Relaxed surfaces of Sr4TiO6 (R-3c)

Miller indices refer to the conventional cell with roughly a = 9.7 Å, c = 11.9 Å. A slab's termination, or an adsorbate's site, needn't be the most stable one. Unless it was free, the lattice is the bulk crystal's, which may come from another functional.

A (11-20) slab (36 O, 24 Sr and 6 Ti atoms), relaxed in r2SCAN:
66
Lattice="6.8805 0 0 0.0493 9.7479 0 0 0 28.6567" pbc="T T F"
Sr 0.956 0.709 7.936
Sr 2.509 4.165 7.936
O 0.527 5.878 7.912
O 2.987 8.744 7.912
Sr 5.197 7.311 8.293
O 3.021 1.776 8.557
O 0.444 3.098 8.557
O 4.861 4.879 8.817
O 5.533 9.743 8.817
Sr 5.173 2.437 9.345
Ti 6.806 4.881 9.391
Sr 1.757 7.311 9.428
Ti 3.588 9.741 9.391
O 1.904 4.943 10.125
O 1.61 9.679 10.125
O 6.494 6.583 10.411
O 3.901 8.039 10.411
Sr 1.732 2.437 10.863
O 4.039 1.062 11.051
O 6.306 3.812 11.051
Sr 4.235 5.5 11.262
Sr 6.16 9.121 11.262
Sr 0.805 5.524 12.523
Sr 2.709 9.097 12.523
O 0.522 1.092 12.731
O 2.943 3.782 12.731
Sr 5.173 2.437 12.982
O 3.081 6.563 13.316
O 0.433 8.058 13.316
O 5.363 4.944 13.695
O 5.032 9.677 13.695
Ti 0 0 14.328
Ti 3.465 4.874 14.328
Sr 5.197 7.311 14.281
Sr 1.732 2.437 14.376
O 1.898 0.07 14.962
O 1.567 4.803 14.962
O 6.497 1.689 15.341
O 3.849 3.185 15.341
Sr 1.757 7.311 15.675
O 3.987 5.966 15.926
O 6.408 8.656 15.926
Sr 4.221 0.651 16.134
Sr 6.124 4.223 16.134
Sr 0.77 0.626 17.394
Sr 2.695 4.247 17.394
O 0.624 5.936 17.606
O 2.891 8.686 17.606
Sr 5.197 7.311 17.794
O 3.029 1.709 18.245
O 0.436 3.165 18.245
O 5.32 0.069 18.531
O 5.026 4.805 18.531
Sr 5.173 2.437 19.228
Ti 3.342 0.007 19.266
Ti 0.123 4.867 19.266
Sr 1.757 7.311 19.312
O 1.397 0.005 19.839
O 2.068 4.869 19.839
O 6.486 6.65 20.1
O 3.909 7.972 20.1
Sr 1.732 2.437 20.364
O 3.943 1.004 20.745
O 6.403 3.87 20.745
Sr 4.42 5.583 20.721
Sr 5.974 9.038 20.721

A (10-11) slab (24 O, 16 Sr and 4 Ti atoms), relaxed in r2SCAN with the first 18 atoms held:
44
Lattice="6.8805 0 0 -0.0247 6.8805 0 0 0 29.0492" pbc="T T F"
O 1.852 6.405 11.92
O 0.357 1.927 12.032
Sr 4.184 5.188 12.32
O 3.009 2.969 13.07
Sr 5.123 1.751 13.25
Sr 0.744 4.261 13.25
O 6.324 6.522 13.431
Sr 1.683 0.824 14.18
O 5.292 3.865 14.469
O 2.884 5.376 14.58
Ti 3.391 3.477 14.971
O 3.898 1.578 15.361
O 1.49 3.089 15.472
Sr 5.099 6.13 15.761
O 0.458 0.432 16.51
Sr 6.038 2.693 16.691
Sr 1.658 5.203 16.691
O 3.772 3.986 16.871
O 3.626 5.062 7.749
O 4.525 1.979 8.216
Ti 3.448 3.423 8.455
Sr 5.174 6.642 8.676
O 1.679 3.162 8.876
Sr 1.818 5.489 9.586
O 0.438 0.474 9.693
Sr 6.293 2.766 9.861
O 3.935 3.866 10.196
Sr 2.579 1.785 10.908
O 6.588 5.022 10.982
O 4.891 0.484 11.086
Ti 6.827 6.851 11.505
Sr 2.586 1.706 17.598
O 6.412 5.041 17.842
O 4.864 0.569 17.992
Ti 6.578 0.09 18.355
O 0.263 1.891 18.814
O 2.09 6.329 19.071
Sr 4.252 4.894 19.33
O 2.808 2.799 19.893
Sr 0.715 4.283 19.924
O 6.305 6.567 20.199
Sr 4.845 1.671 20.44
Sr 1.399 1.015 20.698
O 5.712 3.599 20.985

A (01-11) slab (60 O, 40 Sr and 10 Ti atoms), relaxed in r2SCAN with the first 38 atoms held:
110
Lattice="9.7131 0 0 -4.8566 14.622 0 0 0 26.8904" pbc="T T F"
Sr 6.628 2.328 11.368
O 6.473 7.374 11.418
Ti 0 3.296 11.725
O -1.617 13.839 12.032
Sr 3.085 4.263 12.082
O 9.084 1.477 12.284
O 4.227 1.871 12.313
O 3.869 6.747 12.31
Sr -1.313 8.985 12.298
Sr 4.857 8.985 12.298
O 3.869 11.223 12.287
Sr 3.085 13.707 12.515
O 8.096 4.131 12.565
Ti 4.857 0.052 12.872
Sr 1.772 1.02 13.229
O -3.24 10.596 13.179
Sr 0 5.741 13.445
Sr 6.169 5.741 13.445
O 0.987 7.98 13.434
O 0.63 12.856 13.431
O 0.987 3.503 13.457
O -4.227 13.249 13.46
O 6.473 0.887 13.712
Sr 1.772 10.463 13.662
Ti 4.857 11.431 14.019
O -1.617 7.352 14.326
Sr -1.772 12.398 14.375
O 3.869 0.26 14.603
Sr 4.857 2.498 14.592
Sr 8.4 2.498 14.592
O 3.869 4.736 14.58
O 4.227 9.612 14.578
O -0.63 10.006 14.606
Sr 3.085 7.22 14.809
O 3.24 12.266 14.858
Ti 0 8.187 15.165
O 6.473 4.109 15.472
Sr 6.628 9.155 15.522
Sr 0.002 7.776 7.35
O 3.911 14.163 7.549
O -1.234 9.59 7.648
Sr -1.897 11.802 7.995
O 3.008 2.765 8.336
O 5.258 11.275 8.335
Sr 5.029 3.897 8.529
O 1.453 9.103 8.46
Ti 4.903 13.063 8.534
Sr 1.745 14.152 8.776
O 5.983 6.304 8.908
O 0.424 11.761 8.86
O -3.185 13.795 9.027
O 5.881 1.737 9.11
Sr 1.469 4.196 9.066
Sr 6.548 8.714 9.104
Ti 0.001 9.839 9.353
Sr -0.057 1.142 9.601
Sr 3.125 10.495 9.592
O 3.267 5.65 9.733
O -0.622 7.868 9.672
Sr 3.534 1.09 9.952
O -0.87 3.313 9.967
O 4.216 8.399 10.053
O 3.909 13.228 10.075
O -1.774 10.616 10.225
Sr -1.825 5.631 10.371
Ti 4.823 6.448 10.425
O 1.56 2.432 10.908
Sr 1.824 7.459 10.862
O 0.896 9.949 11.045
O 5.483 4.692 11.079
O 0.715 5.166 11.239
Sr -0.049 12.219 11.18
O 1.016 14.387 11.183
Sr -3.528 12.287 11.309
Sr 1.39 13.813 15.601
O 0.726 6.313 15.65
O -3.813 11.664 15.674
O 0.958 1.525 15.823
Sr 4.849 13.924 15.8
Sr 1.791 3.981 15.859
O 5.47 6.746 15.914
O 1.569 9.032 15.97
Ti 4.901 5.018 16.357
O 7.936 0.807 16.589
Sr -1.765 5.84 16.59
O -0.652 3.634 16.841
O -0.846 12.85 16.816
O 4.235 2.951 16.873
O -0.862 8.166 16.93
Sr 3.577 10.404 16.944
Sr 2.977 0.743 17.111
O 3.228 5.602 17.287
Sr 0.028 10.358 17.312
Ti 0.03 2.115 17.603
Sr 6.644 2.583 17.742
Sr 1.429 7.215 17.833
O 5.858 9.662 17.761
O 1.774 12.347 17.867
O 5.792 4.982 18.076
Sr -3 11.868 18.134
O -4.194 13.936 18.078
O 1.659 2.647 18.249
Sr 5.048 7.595 18.413
Ti 0.151 13.081 18.375
O 3.019 8.627 18.51
O 5.241 0.267 18.552
Sr 3.292 14.239 18.836
Sr 3.547 3.878 18.877
O 8.629 1.893 19.018
O -0.79 11.92 19.341

A (12-32) slab (48 O, 32 Sr and 8 Ti atoms), relaxed in r2SCAN with the first 32 atoms held:
88
Lattice="9.748 0 0 0.0348 11.9032 0 0 0 26.6291" pbc="T T F"
Sr 7.372 9.852 11.266
O 5.999 7.575 11.386
Sr 0.715 7.868 11.531
O 3.226 6.997 11.658
Ti 4.909 0.014 11.911
Ti 4.926 5.966 11.911
O 6.626 4.935 12.163
Sr 9.137 4.063 12.29
O 3.854 4.356 12.436
Sr 2.481 2.08 12.556
O 9.711 1.418 12.803
O 3.244 11.337 12.8
Sr 4.281 8.943 13.049
O 4.998 1.626 13.098
Sr 7.355 1.008 13.315
Sr 7.372 6.96 13.315
O 6.016 10.888 13.255
O 8.745 8.984 13.374
O 9.729 6.342 13.531
Sr 0.732 10.928 13.58
O 5.015 6.551 13.826
O 1.769 8.535 13.829
Sr 2.498 5.889 14.073
O 1.125 3.612 14.193
Sr 5.589 3.905 14.339
O 8.1 3.034 14.466
Ti 0.052 2.003 14.718
Ti 0.07 7.954 14.718
O 1.752 0.972 14.971
Sr 4.263 0.1 15.098
O 8.728 0.393 15.243
Sr 7.389 10.02 15.363
Sr 7.284 3.158 7.483
O 8.584 5.166 7.888
O 9.58 2.459 7.974
O 5.281 2.167 8.202
O 1.623 4.633 8.215
Sr 0.562 6.945 8.159
Sr 2.338 1.994 8.44
O 1.083 11.516 8.677
Ti 9.749 4.026 8.912
Sr 5.753 11.89 8.888
O 8.059 11.044 8.962
Ti 9.614 10.169 9.211
O 1.937 8.647 9.311
O 8.815 8.419 9.377
Sr 4.235 7.965 9.671
O 7.976 3.438 9.945
Sr 7.437 6.022 9.884
O 4.913 5.519 10
Sr 9.093 1.18 10.167
O 1.167 2.931 10.408
Sr 2.504 4.967 10.407
O 0.134 5.689 10.376
Sr 2.517 10.824 10.423
O 3.858 0.962 10.543
O 4.884 10.243 10.641
Sr 5.594 3.009 10.651
O 6.615 0.564 11.048
O 0.116 10.475 11.034
O 8.112 7.405 15.581
O 4.898 9.397 15.595
Sr 9.133 4.96 15.978
O 0.129 9.628 15.988
O 1.12 7.007 16.086
Sr 2.474 3.001 16.222
O 3.811 5.038 16.221
Sr 2.496 9.047 16.206
O 4.845 2.28 16.253
Sr 5.634 6.788 16.462
O 0.066 2.45 16.629
Sr 7.289 1.947 16.746
O 6.751 4.53 16.684
Sr 0.744 0.003 16.958
O 3.076 11.224 17.318
O 5.946 11.453 17.252
Ti 5.147 9.702 17.418
Ti 4.977 3.943 17.717
Sr 9.008 7.981 17.741
O 6.703 8.828 17.667
O 3.93 8.356 17.952
Sr 2.641 5.975 18.189
O 3.356 3.335 18.415
O 9.445 5.801 18.427
Sr 4.416 1.024 18.47
O 6.142 2.802 18.741
O 5.147 5.509 18.655
Sr 7.442 4.811 19.146

A (01-12) slab (36 O, 24 Sr and 6 Ti atoms), relaxed in r2SCAN with the first 26 atoms held:
66
Lattice="6.8805 0 0 0 9.7131 0 0 0 30.0218" pbc="T T F"
Sr 1.683 0 12.574
Sr 5.123 1.313 12.574
Sr 1.683 3.544 12.574
Sr 5.123 4.857 12.574
O 3.009 5.844 13.309
O 6.45 8.726 13.309
O 0.458 1.617 13.941
O 3.898 3.24 13.941
Sr 0.744 6.628 14.352
Sr 4.184 7.941 14.352
O 5.292 5.486 14.932
O 1.852 9.084 14.932
Ti 6.831 0 15.011
Ti 3.391 4.857 15.011
O 4.93 0.63 15.09
O 1.49 4.227 15.09
Sr 2.598 1.772 15.67
Sr 6.038 3.085 15.67
O 2.884 6.473 16.081
O 6.324 8.096 16.081
O 0.332 0.987 16.713
O 3.772 3.869 16.713
Sr 5.099 0 17.448
Sr 1.658 4.857 17.448
Sr 5.099 6.169 17.448
Sr 1.658 8.4 17.448
Sr 4.807 0.047 7.635
Sr 1.367 4.81 7.635
O 2.993 1.162 8.421
O 6.433 3.694 8.421
O 0.448 6.353 9.004
O 3.888 8.217 9.004
Sr 0.775 1.832 9.593
Sr 4.215 3.025 9.593
O 5.393 0.657 9.78
O 1.953 4.2 9.78
Ti 6.7 4.924 10.075
Ti 3.26 9.646 10.075
O 4.928 5.462 10.266
O 1.488 9.108 10.266
Sr 2.587 6.583 10.572
Sr 6.028 7.986 10.572
O 2.914 1.647 11.236
O 6.354 3.21 11.236
O 0.383 5.799 11.735
O 3.823 8.771 11.735
O 3.009 0.986 18.237
O 6.449 3.871 18.237
O 0.461 6.494 18.796
O 3.902 8.075 18.796
Sr 0.772 1.786 19.127
Sr 4.212 3.071 19.127
O 5.502 0.662 19.716
O 2.062 4.194 19.716
Ti 6.73 4.9 20.014
O 5.002 5.508 20.044
O 1.561 9.062 20.044
Ti 3.29 9.669 20.014
Sr 2.713 6.657 20.438
Sr 6.153 7.912 20.438
O 3.114 1.695 21.036
O 6.554 3.162 21.036
O 0.647 5.78 21.477
O 4.087 8.789 21.477
Sr 5.234 1.283 21.894
Sr 1.794 3.573 21.894

A (11-23) slab (48 O, 32 Sr and 8 Ti atoms), relaxed in r2SCAN with the first 34 atoms held:
88
Lattice="6.8805 0 0 -0.0247 15.3633 0 0 0 27.4987" pbc="T T F"
Sr 5.148 9.984 11.565
O 3.034 11.154 11.949
Sr 6.087 3.134 11.981
Sr 1.708 8.739 11.981
O 4.98 0.622 12.211
Ti 0 0 12.335
Sr 4.209 13.474 12.273
Sr 2.647 1.889 12.398
O 1.876 14.741 12.46
O 3.822 4.209 12.722
Sr 5.148 6.624 12.689
Sr 0.769 12.229 12.689
Sr 1.708 5.379 13.106
O 3.923 8.885 13.374
O 0.381 1.476 13.636
O 5.317 11.329 13.601
O 0.483 7.346 13.889
Ti 3.416 10.758 13.876
O 6.349 14.169 13.863
O 6.474 4.676 14.116
O 1.515 10.186 14.151
O 2.908 12.63 14.378
Sr 5.148 0.773 14.646
O 3.034 1.943 15.03
Sr 6.062 9.286 15.063
Sr 1.683 14.891 15.063
O 4.955 6.774 15.292
Sr 4.209 4.263 15.354
Ti 6.856 6.152 15.417
O 1.876 5.53 15.541
Sr 2.622 8.041 15.479
Sr 0.769 3.018 15.77
O 3.797 10.361 15.803
Sr 5.123 12.776 15.77
Ti 3.741 14.265 7.564
O 5.443 14.291 7.841
O 0.284 10.184 7.871
Sr 5.158 4.608 8.039
O 6.109 7.178 8.133
O 3.033 0.313 8.316
O 6.398 2.751 8.261
O 3.11 12.914 8.504
Sr 5.838 11.846 8.846
O 2.915 4.956 8.916
Ti 6.649 8.761 8.92
Sr 1.716 2.62 9.03
O 4.74 9.714 9.175
Sr 2.303 10.627 9.186
Sr 3.899 7.379 9.308
O 1.608 8.35 9.385
Sr 5.34 1.021 9.499
Sr 0.751 6.034 9.836
Sr 1.507 14.383 9.973
O 3.87 2.74 10.354
O 5.266 5.144 10.459
O 0.33 11.009 10.618
O 0.616 1.098 10.77
Ti 3.489 4.542 10.78
O 6.254 7.984 10.822
O 6.349 13.932 11.035
O 1.472 3.978 11.152
O 2.879 6.494 11.338
Sr 1.696 11.547 16.157
O 3.882 15.021 16.513
O 5.375 2.132 16.618
O 0.329 7.598 16.678
O 0.444 13.626 16.819
Ti 3.354 1.546 16.945
O 6.439 4.951 17.125
O 6.486 10.923 17.125
O 2.957 3.385 17.337
O 1.564 1.112 17.426
O 2.983 8.031 17.911
Sr 1.883 5.817 17.992
Sr 6.128 0.158 18.052
Sr 5.116 7.038 18.12
Sr 4.367 10.376 18.355
Ti 0.121 12.691 18.425
O 5.11 12.902 18.493
Sr 5.086 3.589 18.614
Sr 0.937 9.319 18.558
O 1.82 11.751 18.602
Sr 2.927 14.131 18.737
O 4.002 1.267 18.905
O 5.783 8.807 19.349
O 0.591 14.086 19.479
Sr 2.203 2.623 19.563
O 3.285 4.625 19.681

A (10-11) slab (48 O, 32 Sr and 8 Ti atoms), relaxed in r2SCAN:
88
Lattice="9.7131 0 0 0 9.748 0 0 0 29.1609" pbc="T T F"
Sr 9.438 2.7 7.201
O 4.113 0.042 7.753
Sr 3.268 2.332 7.926
O 8.4 4.493 8.085
O 0.038 0.934 8.52
O 1.289 3.777 8.6
O 4.609 3.971 8.725
Sr 6.421 5.653 8.685
Sr 1.768 9.007 8.796
O 6.385 8.279 9.011
O 0.988 6.637 9.096
Ti 0.012 5.116 9.288
Ti 4.852 9.229 9.315
O 3.234 1.142 10.036
O 3.767 7.914 9.96
Sr 8.145 0.098 10.121
Sr 3.128 5.443 10.083
O 8.176 6.015 10.289
Sr 1.213 2.225 10.837
Sr 4.993 2.619 10.798
O 5.705 0.247 10.996
O 0.582 4.644 11.076
O 5.582 5.083 11.104
O 0.767 9.383 11.08
Sr 0.196 7.104 11.44
Sr 6.25 7.409 11.477
Sr 7.93 4.357 12.097
Sr 3.168 9.164 12.132
O 8.767 1.674 12.202
O 3.343 3.898 12.285
O 8.2 8.621 12.461
O 3.887 6.64 12.66
Ti 4.854 4.927 12.835
Ti 0.143 9.703 12.931
O 5.918 3.222 13.127
O 1.653 1.122 13.275
Sr 6.713 0.785 13.454
O 1.082 8.103 13.471
O 6.521 6.022 13.556
Sr 1.878 5.53 13.795
Sr 0.016 2.575 14.346
O 9.144 4.959 14.287
Sr 3.584 2.435 14.424
O 4.305 9.614 14.381
Sr 8.441 7.4 14.737
O 9.162 0.221 14.78
Sr 4.873 7.26 14.815
O 4.287 4.876 14.874
Sr 6.734 4.305 15.366
O 1.665 3.813 15.605
O 5.939 1.732 15.69
Sr 1.857 9.05 15.706
O 6.509 8.713 15.886
O 1.061 6.613 16.034
Ti 5 0.133 16.23
Ti 9.71 4.908 16.326
O 8.744 3.195 16.501
O 3.344 1.214 16.7
O 8.199 5.937 16.876
Sr 8.024 0.671 17.029
O 3.911 8.161 16.959
Sr 3.073 5.478 17.064
Sr 1.393 2.426 17.684
Sr 5.053 2.731 17.72
O 5.624 0.452 18.081
O 0.726 4.752 18.057
O 5.438 5.191 18.085
O 0.849 9.588 18.165
Sr 6.07 7.61 18.324
Sr 0.137 7.216 18.363
O 3.32 3.82 18.871
Sr 3.289 9.737 19.039
Sr 7.985 4.392 19.077
O 8.091 8.693 19.125
O 8.624 1.921 19.2
Ti 9.708 0.606 19.846
Ti 4.869 4.719 19.873
O 5.844 3.198 20.065
O 1.529 1.556 20.15
Sr 6.625 0.828 20.364
O 9.466 5.864 20.436
Sr 1.564 4.182 20.476
O 6.146 6.058 20.561
O 4.895 8.901 20.641
O 3.543 5.342 21.076
Sr 8.125 7.503 21.235
O 8.97 0.045 21.408
Sr 4.581 7.135 21.96

A (10-11) slab (72 O, 48 Sr and 12 Ti atoms), relaxed in r2SCAN:
132
Lattice="9.7131 0 0 0 9.748 0 0 0 36.0414" pbc="T T F"
Sr 9.448 2.705 7.184
O 4.113 0.063 7.752
Sr 3.247 2.338 7.944
O 8.41 4.494 8.074
O 9.68 0.869 8.41
O 1.265 3.744 8.667
O 4.592 3.968 8.734
Sr 6.417 5.61 8.678
Sr 1.745 9.032 8.771
O 6.368 8.22 8.988
O 0.96 6.631 9.073
Ti -0.001 5.108 9.305
Ti 4.854 9.2 9.288
O 3.73 7.924 9.938
Sr 8.116 0.123 10.077
O 3.184 1.164 10.051
Sr 3.124 5.458 10.11
O 8.163 5.969 10.304
Sr 4.982 2.597 10.801
O 5.691 0.236 10.934
Sr 1.251 2.3 10.929
O 0.603 4.702 11.13
O 5.588 5.029 11.117
O 0.729 9.45 11.06
Sr 0.177 7.149 11.388
Sr 6.235 7.375 11.442
Sr 3.139 9.205 12.094
O 8.77 1.705 12.243
Sr 7.926 4.34 12.157
O 3.325 3.849 12.295
O 8.157 8.64 12.413
O 3.867 6.62 12.575
Ti 4.842 4.881 12.846
Ti 0.072 9.739 12.892
O 5.881 3.195 13.188
O 1.631 1.11 13.345
O 1.029 8.106 13.423
Sr 6.688 0.784 13.544
O 6.53 5.993 13.546
Sr 1.881 5.543 13.771
O 4.338 9.692 14.345
Sr 0.021 2.54 14.45
O 9.164 4.911 14.36
Sr 3.594 2.441 14.507
O 9.064 0.224 14.732
Sr 4.863 7.305 14.67
Sr 8.416 7.382 14.669
O 4.219 4.936 14.816
Sr 6.639 4.297 15.501
Sr 1.812 9.143 15.579
O 1.633 3.838 15.763
O 5.899 1.747 15.872
O 6.515 8.717 15.861
O 1.051 6.613 15.976
Ti 4.934 0.065 16.284
Ti 0.041 4.912 16.306
O 8.758 3.224 16.623
O 3.29 1.144 16.748
O 3.9 8.129 16.731
O 8.143 5.983 16.832
Sr 8.002 0.74 17.06
Sr 3.111 5.573 17.131
O 5.526 4.912 17.847
O 0.668 9.679 17.84
Sr 1.353 2.463 17.966
Sr 4.892 2.537 17.958
Sr 0.036 7.333 18.083
Sr 6.209 7.407 18.075
O 5.524 0.191 18.202
O 0.669 4.958 18.195
Sr 7.967 4.297 18.91
Sr 3.145 9.13 18.982
O 3.287 3.887 19.21
O 8.757 1.741 19.31
O 8.146 8.725 19.294
O 3.901 6.645 19.418
Ti 4.897 4.958 19.735
Ti 0.077 0.057 19.758
O 5.908 3.257 20.065
O 1.658 1.153 20.181
O 1.043 8.123 20.169
O 6.49 6.032 20.278
Sr 6.668 0.727 20.463
Sr 1.782 5.573 20.541
O 9.075 4.934 21.225
O 4.208 9.645 21.309
Sr 3.559 2.488 21.372
Sr 0.006 2.564 21.372
Sr 8.45 7.429 21.534
Sr 4.877 7.329 21.592
O 9.194 0.178 21.697
O 4.308 4.959 21.681
Sr 6.738 4.327 22.27
O 1.673 3.877 22.495
Sr 1.831 9.086 22.497
O 5.886 1.764 22.618
O 6.487 8.76 22.696
O 1.024 6.675 22.853
Ti 4.928 0.131 23.15
Ti 9.698 4.989 23.196
O 8.723 3.249 23.467
O 3.3 1.23 23.629
O 8.182 6.021 23.746
O 3.913 8.165 23.799
Sr 7.995 0.665 23.948
Sr 3.07 5.53 23.885
Sr 1.379 2.495 24.6
Sr 5.033 2.721 24.654
O 0.731 4.84 24.925
O 5.46 5.167 24.911
O 5.585 0.419 24.981
Sr 6.107 7.57 25.112
O 0.835 9.634 25.107
Sr 0.126 7.273 25.24
O 3.306 3.901 25.737
Sr 7.98 4.412 25.932
O 8.04 8.706 25.991
Sr 3.259 9.746 25.964
O 8.586 1.946 26.103
Ti 4.856 4.762 26.737
Ti 9.711 0.67 26.753
O 5.817 3.239 26.968
O 1.511 1.649 27.053
Sr 6.601 0.838 27.271
O 9.449 5.902 27.307
Sr 1.56 4.26 27.364
O 6.121 6.126 27.375
O 4.823 9.001 27.632
O 3.553 5.375 27.967
Sr 8.104 7.532 28.097
O 8.969 0.059 28.29
Sr 4.592 7.165 28.858

A (01-12) slab (36 O, 24 Sr and 6 Ti atoms), relaxed in r2SCAN:
66
Lattice="6.8805 0 0 0 9.7131 0 0 0 30.0218" pbc="T T F"
Sr 4.885 0.287 7.669
Sr 5.109 6.05 8.067
O 3.001 1.154 8.509
O 6.177 3.8 8.542
O 4.072 8.194 8.844
O 0.254 6.394 9.096
Sr 0.769 1.815 9.579
Sr 4.139 3.07 9.749
O 5.4 0.68 9.869
Ti 0.08 4.774 10.028
O 1.806 4.144 10.052
Ti 3.299 9.652 10.08
O 4.682 5.514 10.238
O 1.547 9.072 10.258
Sr 2.512 6.622 10.625
Sr 6.071 7.978 10.748
O 2.904 1.555 11.252
O 6.306 3.21 11.287
O 3.844 8.703 11.702
O 0.347 5.837 11.794
Sr 5.113 4.932 12.527
Sr 5.145 1.309 12.567
Sr 1.633 3.566 12.625
Sr 1.745 9.657 12.632
O 2.977 5.875 13.344
O 6.464 8.734 13.304
O 3.887 3.261 13.907
O 0.499 1.595 13.95
Sr 0.747 6.613 14.354
Sr 4.203 7.908 14.366
O 5.299 5.503 14.919
Ti 6.831 0 15.011
O 4.923 0.648 15.047
Ti 3.391 4.857 15.011
O 1.859 9.065 14.974
O 1.483 4.21 15.103
Sr 2.579 1.805 15.656
Sr 6.035 3.1 15.668
O 2.895 6.452 16.115
O 6.283 8.118 16.071
O 0.318 0.98 16.717
O 3.805 3.838 16.678
Sr 5.037 0.056 17.39
Sr 5.149 6.147 17.397
Sr 1.669 4.781 17.495
Sr 1.637 8.404 17.455
O 6.435 3.876 18.227
O 2.938 1.011 18.32
O 0.476 6.503 18.735
O 3.878 8.159 18.77
Sr 0.711 1.735 19.274
Sr 4.27 3.091 19.397
O 5.235 0.641 19.764
O 2.1 4.2 19.784
Ti 3.483 0.061 19.942
Ti 6.702 4.939 19.993
O 4.976 5.569 19.97
O 1.382 9.033 20.153
Sr 2.643 6.643 20.273
Sr 6.013 7.898 20.443
O 6.527 3.319 20.926
O 2.709 1.519 21.178
O 0.605 5.913 21.48
O 3.781 8.559 21.513
Sr 1.673 3.663 21.955
Sr 1.897 9.426 22.353

A (01-12) slab (36 O, 24 Sr and 6 Ti atoms), relaxed in r2SCAN with the first 26 atoms held:
66
Lattice="6.8805 0 0 0 9.7131 0 0 0 29.39" pbc="T T F"
O 2.985 0.987 11.942
O 6.425 3.869 11.942
O 0.433 6.473 12.574
O 3.873 8.096 12.574
Sr 0.719 1.772 12.985
Sr 4.16 3.085 12.985
Ti 3.366 0 13.644
O 5.267 0.63 13.565
O 1.827 4.227 13.565
Ti 6.807 4.857 13.644
O 4.906 5.486 13.723
O 1.465 9.084 13.723
Sr 2.573 6.628 14.303
Sr 6.013 7.941 14.303
O 2.859 1.617 14.714
O 6.299 3.24 14.714
O 0.307 5.844 15.346
O 3.748 8.726 15.346
Sr 1.634 0 16.081
Sr 5.074 1.313 16.081
Sr 1.634 3.544 16.081
Sr 5.074 4.857 16.081
O 2.96 5.844 16.816
O 6.4 8.726 16.816
O 0.409 1.617 17.448
O 3.849 3.24 17.448
O 0.47 1.455 7.719
O 3.91 3.402 7.719
Sr 0.588 6.603 8.371
Sr 4.028 7.967 8.371
O 5.082 5.713 8.521
O 1.642 8.857 8.521
Ti 0.014 0.152 8.827
O 4.938 0.481 8.766
Sr 2.667 1.681 8.78
Sr 6.108 3.176 8.78
O 1.498 4.376 8.766
Ti 3.454 4.705 8.827
O 2.756 6.539 9.835
O 6.197 8.03 9.835
O 0.379 0.973 10.43
O 3.82 3.884 10.43
Sr 5.066 0.086 11.189
Sr 1.626 4.77 11.189
Sr 5.06 6.174 11.248
Sr 1.62 8.395 11.248
Sr 0.731 6.639 17.878
Sr 4.171 7.93 17.878
O 5.287 5.579 18.378
O 1.847 8.991 18.378
Ti 6.773 0.117 18.526
Ti 3.333 4.74 18.526
O 4.965 0.617 18.676
O 1.525 4.239 18.676
Sr 2.735 1.629 19.264
Sr 6.176 3.228 19.264
O 2.858 6.399 19.872
O 6.298 8.17 19.872
O 0.439 1.064 20.086
O 3.879 3.792 20.086
Sr 5.192 6.131 20.698
Sr 1.751 8.438 20.698
Sr 5.4 0.325 21.262
O 3.201 0.353 21.343
Sr 1.959 4.532 21.262
O 6.641 4.503 21.343
